Relaxed surfaces of LaSbO4 (P21/c)

Miller indices refer to the conventional cell with roughly a = 7.8 Å, b = 5.5 Å, c = 7.8 Å, beta = 100.5°. A slab's termination, or an adsorbate's site, needn't be the most stable one. Unless it was free, the lattice is the bulk crystal's, which may come from another functional.

A (100) slab (8 La, 32 O and 8 Sb atoms), relaxed in r2SCAN+rVV10:
48
Lattice="5.5924 0 0 0 7.767 0 0 0 28.8671" pbc="T T F"
O 2.855 1.192 7.87
O 5.534 5.076 7.87
O 0.065 0.873 8.246
O 2.731 4.756 8.246
La 1.304 2.946 8.393
La 1.492 6.829 8.393
Sb 4.1 1.085 9.367
O 4.671 3.01 9.445
Sb 4.289 4.968 9.367
O 3.718 6.894 9.445
O 2.337 1.559 10.307
O 0.459 5.442 10.307
O 5.118 0.824 11.078
O 3.271 4.708 11.078
Sb 1.293 1.283 11.947
O 0.89 3.247 11.917
Sb 1.503 5.167 11.947
O 1.906 7.131 11.917
O 2.755 1.523 13.2
La 4.296 3.306 13.234
O 0.041 5.406 13.2
La 4.093 7.189 13.234
O 0.125 1.181 13.539
O 2.671 5.064 13.539
O 5.467 3.463 15.328
O 2.921 7.346 15.328
La 1.297 1.338 15.633
La 1.5 5.221 15.633
O 2.837 3.121 15.667
O 5.552 7.004 15.667
O 4.703 1.396 16.95
Sb 4.299 3.36 16.92
O 3.686 5.28 16.95
Sb 4.09 7.244 16.92
O 0.475 3.819 17.789
O 2.321 7.703 17.789
O 3.255 3.085 18.56
O 5.134 6.968 18.56
O 0.922 1.633 19.422
O 1.874 5.517 19.422
Sb 1.493 3.559 19.5
Sb 1.303 7.442 19.5
La 4.289 1.698 20.474
La 4.1 5.581 20.474
O 5.528 3.771 20.621
O 2.861 7.654 20.621
O 2.738 3.451 20.997
O 0.059 7.335 20.997

A (012) slab (16 La, 64 O and 16 Sb atoms), relaxed in r2SCAN+rVV10:
96
Lattice="7.6857 0 0 1.5783 13.5254 0 0 0 28.5579" pbc="T T F"
O 4.881 1.539 8.096
O 7.485 12.241 8.407
O 6.275 5.317 8.592
O 3.448 6.179 8.696
O 1.568 8.732 8.9
O 3.392 11.136 8.898
O 0.76 1.785 9.082
Sb 4.727 0.006 9.219
La 6.321 3.044 9.222
Sb 5.144 6.693 9.325
O 4.648 8.669 9.423
La 7.092 9.97 9.413
La 1.321 6.461 9.616
La 2.082 12.875 9.576
O 2.961 0.647 9.899
O 6.848 7.575 9.884
Sb 2.957 9.603 9.967
Sb 2.2 2.465 10.177
O 1.16 4.097 10.284
O 6.062 0.761 10.37
O 5.904 11.992 10.447
O 3.919 3.334 10.577
O 1.336 10.696 10.592
O 4.998 6.03 11.145
O 2.63 7.934 11.208
O 6.204 3.384 11.624
O 3.712 10.534 11.693
O 6.538 9.848 11.757
O 2.013 13.175 11.937
O 1.867 2.108 12.052
O 8.369 6.356 12.142
Sb 4.613 4.404 12.24
Sb 5.404 11.352 12.27
La 6.371 7.637 12.478
La 5.56 0.991 12.639
La 0.491 4.068 12.809
O 2.933 5.289 12.762
La 1.399 10.933 12.934
O 4.773 13.209 12.872
Sb 2.268 7.193 13.027
O 7.039 12.158 13.1
Sb 1.484 0.557 13.282
O 5.861 5.316 13.44
O 1.043 8.641 13.472
O 4.323 2.963 13.587
O 7.554 1.638 13.713
O 3.946 7.964 13.706
O 5.11 10.583 14.099
O 2.576 12.54 14.459
O 6.24 7.959 14.845
O 2.162 1.634 14.852
O 1.785 6.635 14.971
O 5.065 0.957 15.086
O 7.933 4.281 15.118
Sb 4.623 9.04 15.276
Sb 3.84 2.405 15.531
O 8.332 10.965 15.458
La 6.287 12.19 15.624
La 5.616 5.53 15.749
O 2.913 9.914 15.685
O 3.174 4.309 15.796
La 8.234 8.607 15.919
La 7.422 1.96 16.08
Sb 1.494 5.194 16.318
Sb 2.282 11.771 16.288
O 5.424 3.242 16.416
O 4.241 7.49 16.506
O 5.673 9.948 16.62
O 8.833 13.275 16.801
O 7.589 6.213 16.934
O 3.974 12.589 16.865
O 3.478 1.664 17.35
O 1.11 3.568 17.413
O 2.188 6.264 17.981
O 6.35 12.427 17.966
O 1.781 11.132 18.111
O 7.731 8.837 18.188
O 4.948 5.501 18.273
Sb 3.907 7.133 18.381
Sb 4.729 13.52 18.591
O 6.945 2.023 18.674
O 3.147 8.951 18.659
La 4.786 3.137 18.942
La 5.604 10.249 18.982
O 1.459 0.929 19.135
La 8.279 13.153 19.145
Sb 0.963 2.905 19.233
La 7.472 6.554 19.336
Sb 1.381 9.592 19.339
O 5.347 7.813 19.476
O 4.539 0.866 19.658
O 4.294 11.987 19.66
O 2.66 3.419 19.862
O 7.518 4.281 19.966
O 7.886 10.882 20.151
O 1.226 8.058 20.462

A (001) slab (8 La, 32 O and 8 Sb atoms), relaxed in r2SCAN+rVV10:
48
Lattice="5.5924 0 0 0 7.6857 0 0 0 30.0729" pbc="T T F"
O 0.836 3.324 7.887
La 4.411 2.142 8.226
O 2.899 7.416 8.419
O 5.436 0.103 8.725
O 3.337 4.561 8.925
Sb 4.251 6.29 9.15
Sb 1.469 3.819 9.635
O 0.383 5.492 9.759
O 2.747 2.283 9.886
O 0.061 2.543 10.236
La 1.512 0.276 10.398
O 3.565 6.562 10.941
O 1.912 4.181 11.583
La 4.09 2.931 11.968
O 5.591 0.411 12.237
O 2.955 0.919 12.55
Sb 4.102 7.006 12.817
O 5.101 5.303 12.883
Sb 1.305 4.609 13.48
O 2.34 6.287 13.48
O 0.15 3.003 13.712
O 2.767 3.44 13.991
La 1.299 1.006 14.301
O 4.728 7.444 14.665
O 0.864 4.976 15.408
La 4.293 3.729 15.772
O 2.825 1.295 16.082
O 5.442 1.732 16.361
Sb 4.288 0.126 16.593
O 3.253 6.133 16.593
O 0.491 7.118 17.19
Sb 1.491 5.414 17.255
O 2.638 3.816 17.523
O 0.001 4.323 17.836
La 1.503 1.803 18.105
O 3.68 0.554 18.49
O 2.028 5.859 19.132
La 4.08 4.459 19.675
O 5.532 2.192 19.837
O 2.846 2.452 20.186
O 5.21 6.928 20.313
Sb 4.123 0.916 20.438
Sb 1.342 6.131 20.923
O 2.255 0.174 21.148
O 0.157 4.632 21.348
O 2.694 5.004 21.654
La 1.182 2.593 21.847
O 4.757 1.411 22.186

A (210) slab (16 La, 64 O and 16 Sb atoms), relaxed in r2SCAN+rVV10:
96
Lattice="7.767 0 0 -1.5618 13.4807 0 0 0 27.9495" pbc="T T F"
O -0.918 11.499 7.79
O 1.535 1.437 8.214
O 3.516 4.876 8.322
O 5.223 1.456 8.518
O -0.091 8.597 8.548
O 7.08 4.984 8.587
O 5.255 7.128 8.744
La 7.364 0.173 8.824
La 3.352 0.17 9.028
La 1.416 3.597 9.01
O 1.72 10.806 9.015
Sb -0.549 6.825 9.08
O 1.464 6.306 9.165
Sb 3.444 6.565 9.239
O 3.9 12.21 9.221
Sb -0.321 10.515 9.267
La 5.279 3.476 9.469
Sb 3.551 10.388 9.635
O 3.077 8.42 9.85
O 5.458 9.938 9.795
O 7.444 2.33 10.112
O -0.275 12.416 10.121
O 3.114 2.668 10.354
O 3.933 5.616 10.86
O 6.96 6.854 10.986
O -0.044 9.931 11.118
O 3.573 0.238 11.473
O 3.431 10.477 11.554
O 7.005 0.292 11.825
O 5.325 2.593 11.85
O 0.018 4.141 11.88
Sb 7.298 2.212 12.073
La 5.636 8.98 12.099
Sb 3.389 2.092 12.197
La 1.718 8.867 12.293
O 1.443 1.672 12.43
O 1.685 6.308 12.379
La -0.199 12.636 12.397
Sb -0.252 5.899 12.665
Sb 3.584 5.776 12.781
La 3.686 12.577 12.805
O 3.832 7.704 12.897
O 3.18 3.83 13.118
O 5.568 5.488 13.054
O 5.84 11.069 13.195
O -0.368 7.801 13.279
O 1.521 11.36 13.416
O 3.868 1.079 13.9
O 6.981 2.243 14.05
O -0.001 5.443 14.533
O 1.888 9.003 14.671
O 3.447 5.735 14.754
O 6.107 12.973 14.832
O 3.719 11.315 14.896
La 5.601 4.226 15.145
O 5.455 9.099 15.053
Sb 5.703 11.027 15.168
Sb 1.772 10.905 15.285
O 1.638 1.651 15.519
La 1.719 4.168 15.552
O -0.165 10.496 15.57
La -0.199 7.936 15.656
Sb 7.46 1.231 15.753
Sb 3.551 1.11 15.877
La 3.651 7.824 15.851
O 5.524 0.729 16.099
O 3.843 3.03 16.124
O 1.501 12.662 16.069
O 5.856 6.326 16.395
O 7.276 3.084 16.477
O 1.564 6.872 16.832
O 2.326 9.949 16.963
O 5.354 11.188 17.09
O -0.032 0.655 17.596
O 3.404 0.993 17.837
O 1.795 4.387 17.829
O 6.21 8.383 18.1
O 3.828 6.865 18.155
Sb 5.736 6.416 18.314
La 4.008 13.328 18.48
O 5.387 4.593 18.728
Sb 1.841 6.288 18.682
Sb 5.843 10.238 18.711
O 0.056 10.497 18.784
La -0.27 3.152 18.921
O -0.2 5.998 18.935
Sb 2.068 9.979 18.869
La 0.104 13.207 18.94
La 3.485 3.149 19.125
O 4.031 9.675 19.205
O 5.625 1.867 19.431
O 1.611 8.207 19.401
O 2.206 11.819 19.363
O 5.77 11.927 19.627
O 1.546 1.886 19.735
O 2.438 5.304 20.16
